Relaxed surfaces of La2W2O9 (P-1)

Miller indices refer to the conventional cell with roughly a = 7.0 Å, b = 7.2 Å, c = 7.3 Å, alpha = 70.3°, beta = 83.6°, gamma = 85.3°. A slab's termination, or an adsorbate's site, needn't be the most stable one. Unless it was free, the lattice is the bulk crystal's, which may come from another functional.

A (100) slab (8 La, 36 O and 8 W atoms), relaxed in r2SCAN:
52
Lattice="7.3042 0 0 -2.444 6.87 0 0 0 29.4975" pbc="T T F"
O -0.352 5.985 7.853
O 2.979 1.647 8.791
La 0.739 4.108 8.913
O 3.267 4.511 8.91
O 5.716 3.177 9.116
W 1.966 0.27 9.231
O 0.274 0.937 9.16
O 1.117 6.171 9.995
W 4.575 4.287 10.095
La 5.28 0.928 10.187
O -1.194 5.361 10.309
O 1.218 3.578 11.156
O 3.718 5.712 11.181
O 1.981 0.938 11.263
O 4.365 3.022 11.37
O -0.394 1.197 12.254
W 1.144 2.212 12.36
La 0.302 5.659 12.428
O 4.58 0.378 12.522
W 3.658 6.124 13.14
O 5.288 5.333 13.225
O 0.083 3.364 13.495
O 2.57 4.795 13.608
O 2.351 2.052 13.681
La 5.054 2.486 13.867
O 6.16 0.309 14.621
O 0.318 5.829 14.876
La 1.424 3.652 15.63
O 4.127 4.085 15.816
O 3.908 1.343 15.89
O -0.91 2.773 16.003
O 1.19 0.804 16.272
W 2.821 0.013 16.357
O 1.898 5.76 16.976
La 6.176 0.479 17.07
W 5.334 3.926 17.137
O -0.432 4.94 17.244
O 2.113 3.116 18.128
O 4.497 5.2 18.235
O 2.76 0.425 18.316
O 5.26 2.56 18.342
O 0.368 0.776 19.188
La 1.198 5.209 19.311
W 1.903 1.851 19.402
O 2.917 6.836 19.503
O -1.1 5.201 20.337
W 4.512 5.867 20.267
O 0.762 2.961 20.381
O 3.211 1.627 20.588
La 5.739 2.029 20.585
O 3.5 4.491 20.706
O 6.83 0.153 21.644

A (100) slab (8 La, 36 O and 8 W atoms), relaxed in r2SCAN:
52
Lattice="7.3042 0 0 -2.444 6.87 0 0 0 29.9226" pbc="T T F"
O 1.267 3.344 7.905
O 2.063 0.619 8.182
O 2.469 6.591 8.614
W 1.283 1.972 9.044
La 0.419 5.349 9.046
O -0.321 1.055 9.226
O 5.136 5.106 9.516
W 3.649 6.119 9.875
O 0.16 3.308 10.305
O 2.549 2.15 10.351
O 2.543 4.819 10.454
La 5.263 2.591 10.721
O 5.981 0.258 11.386
O 0.217 5.979 11.398
La 1.56 3.482 12.285
O 4.223 4.076 12.496
O 3.837 1.393 12.629
O -0.865 2.772 12.789
W 0.369 6.837 12.957
O 1.165 0.761 13.072
O 1.861 5.778 13.585
La 6.103 0.551 13.878
W 5.35 3.987 13.904
O -0.463 5.052 13.941
O 2.019 3.118 14.797
O 4.391 5.256 14.873
O 2.896 0.515 15.05
O 5.268 2.653 15.126
O 0.445 0.72 15.982
W 1.937 1.784 16.019
La 1.184 5.22 16.044
O 2.982 6.863 16.338
O -1.182 5.01 16.85
W 4.474 5.804 16.966
O 0.848 2.999 17.133
O 3.449 4.378 17.294
O 3.064 1.695 17.426
La 5.727 2.289 17.637
O 1.306 5.513 18.537
O 4.626 6.662 18.524
La 2.024 3.18 19.201
O 4.744 0.952 19.469
O -0.178 2.463 19.618
O 4.738 3.622 19.572
W 1.194 6.523 20.048
O 2.151 0.665 20.406
O 0.304 4.716 20.697
La 6.868 0.422 20.877
W -1.3 3.799 20.879
O 2.374 6.05 21.308
O 5.224 5.152 21.74
O 6.02 2.427 22.018

A (10-1) slab (12 La, 54 O and 12 W atoms), relaxed in r2SCAN with the first 38 atoms held:
78
Lattice="7.2918 0 0 3.0644 10.2692 0 0 0 30.9984" pbc="T T F"
O 9.17 6.429 12.127
O 3.509 1.254 12.282
O 1.586 3.592 12.506
La 4.362 7.242 12.468
O 9.776 8.964 12.67
W 8.26 7.756 12.926
W 7.556 2.702 13.387
O 6.04 1.494 13.643
La 4.163 3.216 13.844
O 6.939 6.866 13.807
O 5.016 9.204 14.031
O 6.646 4.029 14.186
O 7.777 9.304 14.262
O 4.344 5.695 14.459
O 2.408 7.367 14.572
O 1.17 1.928 14.716
La 10.049 9.966 15.027
W 6.226 9.684 15.282
O 3.641 1.145 15.478
O 2.435 4.273 15.521
W 2.915 6.002 15.717
La 6.384 5.721 15.971
O 4.906 3.489 16.283
O 6.733 8.32 16.427
O 4.796 9.992 16.539
O 8.655 6.383 16.736
O 6.722 1.389 16.813
O 4.125 6.483 16.968
La 1.913 2.202 17.154
O 9.494 8.821 17.191
O 7.328 3.924 17.355
W 5.812 2.716 17.611
W 8.172 7.931 18.073
O 6.656 6.723 18.329
O 4.491 1.826 18.493
La 4.779 8.445 18.53
O 2.568 4.164 18.716
O 7.262 9.258 18.871
O 8.671 7.713 7.916
O 4.417 8.314 7.861
W 2.864 8.216 8.758
La 6.463 8.321 9.249
O 4.573 4.131 9.319
O 9.688 9.788 9.428
O 7.351 4.665 9.714
O 3.789 0.253 9.843
O 1.947 2.168 9.925
O 3.114 6.962 9.996
La 2.299 4.559 10.434
W 5.741 4.584 10.548
O 5.791 6.463 10.688
O 4.807 9.292 10.735
W 2.326 0.789 10.972
La 5.751 0.525 11.4
O 7.413 8.512 11.545
O 6.208 3.098 11.612
O 4.269 4.789 11.889
O 0.77 1.135 12.075
O 5.306 4.283 18.923
O 1.807 0.628 19.109
O 7.16 2.32 19.387
O 9.019 7.175 19.454
La 7.617 4.893 19.598
W 3.75 4.629 20.026
O 4.334 6.394 20.264
O 3.35 9.224 20.31
W 0.335 0.834 20.45
La 3.777 0.859 20.564
O 6.026 8.724 21.002
O 4.129 3.249 21.073
O 2.287 5.165 21.156
O 6.017 0.753 21.284
O 6.745 5.899 21.57
O 1.503 1.287 21.679
La 2.677 7.365 21.75
W 6.277 7.471 22.24
O 4.724 7.373 23.138
O 7.761 7.974 23.083

A (120) slab (16 La, 72 O and 16 W atoms), relaxed in r2SCAN:
104
Lattice="7.3042 0 0 -0.8262 15.2716 0 0 0 28.7982" pbc="T T F"
O 3.709 1.762 7.751
O 5.418 10.609 8.114
O 4.708 14.477 8.538
O 2.602 3.991 9.017
O 2.311 7.779 8.995
O -0.287 8.791 9.047
O 1.365 10.698 8.962
O 6.874 6.126 9.118
O -0.412 12.725 9.078
W -0.455 10.957 9.164
W 3.613 2.386 9.334
La 3.507 10.047 9.437
O 1.956 14.326 9.38
O 5.036 3.54 9.713
W 0.665 7.46 9.741
La -0.317 14.97 9.767
W 3.662 14.177 9.902
La 0.331 3.943 9.969
La 3.889 5.742 9.956
O 1.983 1.849 10.218
O 3.743 12.339 10.199
O 4.422 0.942 10.337
O 1.642 5.871 10.626
O 6.207 10.702 10.814
O 4.539 7.979 10.936
O 7.045 1.735 11.183
O 5.185 14.279 11.189
O 0.614 8.094 11.48
O 6.247 5.265 11.675
O 3.289 10.074 11.899
O 2.883 14.12 12.083
O 0.45 15.076 12.085
O 1.266 3.684 12.207
W 1.267 1.881 12.395
O 3.629 5.364 12.421
O 0.078 12.487 12.416
La 4.739 12.222 12.468
La 5.252 0.914 12.649
W 4.374 8.631 12.613
La 1.296 6.099 12.944
O 2.946 1.619 12.99
La 0.874 10.126 13.045
W 1.345 13.656 12.996
W 5.286 5.06 13.163
O 5.564 9.814 13.257
O 5.264 3.291 13.408
O 5.242 7.152 13.453
O 2.865 8.149 13.586
O 2.354 12.133 13.591
O 0.24 1.713 13.85
O 5.223 14.181 14.137
O 6.79 5.229 14.357
O 0.524 8.016 14.442
O 1.265 14.335 14.661
O -0.23 11.531 14.948
O 4.96 1.111 15.207
O 4.45 5.095 15.212
O 2.073 6.092 15.345
O 2.051 9.953 15.39
O 1.751 3.43 15.541
W 2.028 8.184 15.635
La 6.441 3.118 15.753
O 4.369 11.625 15.808
W 5.143 14.86 15.802
La 6.019 7.145 15.854
La 2.062 12.33 16.149
W 2.941 4.614 16.185
La 2.576 1.022 16.33
O 7.236 0.757 16.382
O 3.685 7.88 16.377
W 6.048 11.363 16.403
O 6.049 9.56 16.591
O 6.038 13.44 16.713
O 3.605 14.396 16.716
O 4.026 3.17 16.899
O 1.068 7.979 17.123
O 6.701 5.15 17.318
O 0.27 11.509 17.615
O 1.304 14.237 17.609
O 2.776 5.265 17.862
O 1.107 2.542 17.984
O 5.673 7.373 18.172
O 2.892 12.302 18.461
O 3.572 0.905 18.599
O 5.332 11.395 18.58
La 3.426 7.502 18.842
La -0.321 9.301 18.829
W 2.826 14.339 18.897
La -0.498 13.546 19.031
W 6.65 5.784 19.057
O 2.279 9.704 19.085
La 3.808 3.197 19.361
O 4.532 14.189 19.418
W 3.701 10.858 19.464
W 0.465 2.287 19.635
O 0.422 0.519 19.72
O 0.441 7.118 19.68
O 5.949 2.546 19.836
O 0.297 4.453 19.751
O 5.004 5.465 19.803
O 4.713 9.253 19.781
O 1.781 14.039 20.26
O 1.897 2.635 20.684
O 3.606 11.482 21.047
